Relaxed crystal structures

K2Zn(SeO3)2 (R-3m), relaxed in r2SCAN+rVV10:
{"group": "R-3m", "cell": {"a": 5.502, "c": 18.335}, "sites": [["K", "6c", 0, 0, 0.1943], ["Zn", "3a", 0, 0, 0], ["Se", "6c", 0, 0, 0.3689], ["O", "18h", 0.1616, 0.8384, 0.5918]]}

ZnV2O6 (C2/m), relaxed in r2SCAN+rVV10:
{"group": "C2/m", "cell": {"a": 9.207, "b": 3.482, "c": 6.528, "beta": 112.2}, "sites": [["Zn", "2a", 0, 0, 0], ["V", "4i", 0.3111, 0.5, 0.3468], ["O", "4i", 0.1571, 0.5, 0.1086], ["O", "4i", 0.4711, 0.5, 0.2816], ["O", "4i", 0.1909, 0.5, 0.5642]]}

ZnUO4 (Imma), relaxed in r2SCAN+rVV10:
{"group": "Imma", "cell": {"a": 6.52, "b": 6.973, "c": 6.436}, "sites": [["Zn", "4b", 0, 0, 0.5], ["U", "4e", 0, 0.25, 0.0352], ["O", "8h", 0, 0.9751, 0.196], ["O", "8i", 0.2983, 0.25, 0.0329]]}

ZnTi(BO3)2 (R-3), relaxed in r2SCAN+rVV10:
{"group": "R-3", "cell": {"a": 4.649, "c": 14.468}, "sites": [["Zn", "3a", 0, 0, 0], ["Ti", "3b", 0, 0, 0.5], ["B", "6c", 0, 0, 0.2471], ["O", "18f", 0.2862, 0.9813, 0.2468]]}

ZnNbVO6 (Cm), relaxed in r2SCAN+rVV10:
{"group": "Cm", "cell": {"a": 9.481, "b": 3.639, "c": 6.494, "beta": 113.08}, "sites": [["Zn", "2a", 0, 0, 0], ["V", "2a", 0.3265, 0.5, 0.3476], ["Nb", "2a", 0.6966, 0.5, 0.6483], ["O", "2a", 0.1815, 0.5, 0.106], ["O", "2a", 0.4899, 0.5, 0.2936], ["O", "2a", 0.2058, 0.5, 0.5527], ["O", "2a", 0.8647, 0.5, 0.9094], ["O", "2a", 0.5296, 0.5, 0.7235], ["O", "2a", 0.8214, 0.5, 0.4233]]}

ZnSO4 (Cmcm), relaxed in r2SCAN+rVV10:
{"group": "Cmcm", "cell": {"a": 5.213, "b": 7.815, "c": 6.41}, "sites": [["Zn", "4a", 0, 0, 0], ["S", "4c", 0, 0.3528, 0.25], ["O", "8f", 0, 0.2514, 0.0588], ["O", "8g", 0.2331, 0.4657, 0.25]]}

LiZnBO3 (P-1), relaxed in r2SCAN+rVV10:
{"group": "P-1", "cell": {"a": 5.049, "b": 5.089, "c": 5.949, "alpha": 63.56, "beta": 91.11, "gamma": 119.82}, "sites": [["Li", "2i", 0.4326, 0.1971, 0.1826], ["Zn", "2i", 0.0858, 0.4811, 0.271], ["B", "2i", 0.7593, 0.8366, 0.2444], ["O", "2i", 1.0081, 0.7994, 0.3163], ["O", "2i", 0.7685, 0.1295, 0.2027], ["O", "2i", 0.5141, 0.5881, 0.2051]]}

ZnBe2(BO3)2 (P-1), relaxed in r2SCAN+rVV10:
{"group": "P-1", "cell": {"a": 4.554, "b": 4.56, "c": 5.265, "alpha": 98.63, "beta": 73.84, "gamma": 119.54}, "sites": [["Zn", "1a", 0, 0, 0], ["Be", "2i", 0.5427, 0.3111, 0.3456], ["B", "2i", 0.2282, 0.6626, 0.2665], ["O", "2i", 0.5082, 0.6433, 0.3109], ["O", "2i", 0.2634, 0.9726, 0.2443], ["O", "2i", 0.9344, 0.3717, 0.2398]]}

ZnV2O6 (C2/m), relaxed in PBEsol:
{"group": "C2/m", "cell": {"a": 9.239, "b": 3.481, "c": 6.569, "beta": 111.42}, "sites": [["Zn", "2a", 0, 0, 0], ["V", "4i", 0.3081, 0.5, 0.3446], ["O", "4i", 0.1554, 0.5, 0.1107], ["O", "4i", 0.4671, 0.5, 0.2773], ["O", "4i", 0.1924, 0.5, 0.565]]}
